Relaxed surfaces of Ba2Pd5Sn3 (Ibam)

Miller indices refer to the conventional cell with roughly a = 11.3 Å, b = 12.9 Å, c = 6.6 Å. A slab's termination, or an adsorbate's site, needn't be the most stable one. Unless it was free, the lattice is the bulk crystal's, which may come from another functional.

A (211) slab (12 Ba, 30 Pd and 18 Sn atoms), relaxed in r2SCAN with the first 22 atoms held:
60
Lattice="9.1177 0 0 -2.4119 12.7902 0 0 0 27.6437" pbc="T T F"
Pd 3.145 1.149 11.678
Pd 5.926 7.028 11.933
Pd 3.212 7.833 12.094
Ba 0.364 6.274 12.207
Pd 6.59 4.376 12.682
Sn 3.944 5.242 12.814
Pd -1.821 11.637 12.814
Sn 7.287 8.993 13.158
Ba 1.549 10.715 13.17
Sn 4.773 11.997 13.596
Pd 1.962 3.455 13.695
Pd 4.743 9.335 13.949
Sn 1.932 0.794 14.048
Ba 5.157 2.075 14.473
Sn -0.581 3.797 14.486
Pd 8.526 1.153 14.83
Sn 2.762 7.548 14.83
Pd 0.116 8.414 14.961
Ba 6.342 6.516 15.437
Pd 3.494 4.957 15.549
Pd 0.78 5.762 15.711
Pd 3.561 11.641 15.965
Ba 2.591 1.619 8.173
Pd 8.076 2.535 8.367
Pd 5.447 3.088 8.361
Sn 6.242 0.593 8.871
Pd 8.937 0.043 8.978
Sn 0.591 4.461 9.011
Ba 3.802 5.996 9.102
Pd 0.35 7.048 9.107
Sn 6.971 7.383 9.538
Pd 7.137 4.77 9.876
Pd 1.945 11.704 9.885
Sn 1.835 9.02 9.976
Ba 5.106 10.311 10.392
Sn -0.623 11.905 10.452
Pd -0.718 9.283 10.74
Sn 5.109 2.92 10.904
Pd 2.476 3.799 10.898
Ba -0.351 1.974 11.436
Pd 5.875 0.391 11.614
Pd 0.831 12.399 16.03
Ba 7.057 10.816 16.207
Pd 4.229 8.991 16.746
Sn 1.597 9.87 16.74
Pd 7.424 3.507 16.903
Sn 7.329 0.886 17.191
Ba 1.6 2.479 17.251
Sn 4.87 3.77 17.668
Pd 4.761 1.087 17.759
Pd -0.431 8.02 17.767
Sn -0.265 5.407 18.106
Pd 6.356 5.742 18.537
Ba 2.904 6.794 18.541
Sn 6.115 8.329 18.633
Pd -2.231 12.748 18.666
Sn 0.464 12.197 18.773
Pd 1.259 9.702 19.283
Pd -1.37 10.255 19.277
Ba 4.115 11.172 19.47

A (121) slab (12 Ba, 30 Pd and 18 Sn atoms), relaxed in r2SCAN with the first 24 atoms held:
60
Lattice="9.1177 0 0 -4.433 12.1433 0 0 0 28.5049" pbc="T T F"
Ba 3.961 0.828 12.016
Ba 1.956 6.66 12.147
Ba 5.095 9.899 12.11
Ba 7.522 3.588 12.242
Pd 5.511 6.452 12.923
Pd 1.774 3.312 13.191
Sn -0.442 9.384 13.191
Pd 7.155 0.172 13.458
Sn 4.298 4.122 13.481
Sn 0.581 0.989 13.731
Pd -0.893 6.683 13.711
Pd 2.204 9.589 14.042
Pd -1.906 11.386 14.463
Pd 5.624 2.149 14.794
Sn 4.15 7.842 14.774
Sn 0.433 4.709 15.023
Pd -2.424 8.66 15.047
Pd 2.957 5.52 15.314
Sn 0.74 11.591 15.314
Pd -0.78 2.38 15.582
Ba 6.327 5.244 16.263
Ba 2.776 2.172 16.357
Ba 4.321 11.076 16.395
Ba 0.77 8.003 16.489
Ba -0.415 2.181 8.063
Ba 0.781 10.975 8.259
Pd 3.134 1.846 9.143
Sn 6.2 4.787 9.067
Pd 4.066 10.952 9.201
Sn -2.529 11.661 9.156
Sn 3.126 8.502 9.288
Pd 5.839 2.157 9.544
Pd -0.305 5.236 9.734
Pd 0.576 7.943 9.702
Pd 4.888 6.799 10.243
Sn 1.709 3.6 10.469
Pd -1.142 9.876 10.607
Pd 4.256 4.151 10.826
Sn 7.258 0.339 10.852
Pd 0.729 1.151 10.995
Sn -1.699 7.18 11.019
Pd 1.693 10.066 11.21
Pd -1.395 10.909 17.294
Sn 6.43 1.652 17.486
Pd 4.002 7.68 17.51
Pd 0.475 4.681 17.679
Sn -2.527 8.493 17.653
Pd 1.44 11.099 17.898
Sn 3.022 5.232 18.035
Pd -0.157 2.033 18.262
Pd 4.155 0.888 18.803
Pd 5.036 3.595 18.771
Pd -1.108 6.674 18.961
Sn 1.605 0.329 19.217
Sn 2.827 9.314 19.349
Pd 5.349 10.023 19.304
Sn -1.469 4.045 19.438
Pd 1.597 6.985 19.362
Ba -0.483 10 20.246
Ba 5.146 6.651 20.442
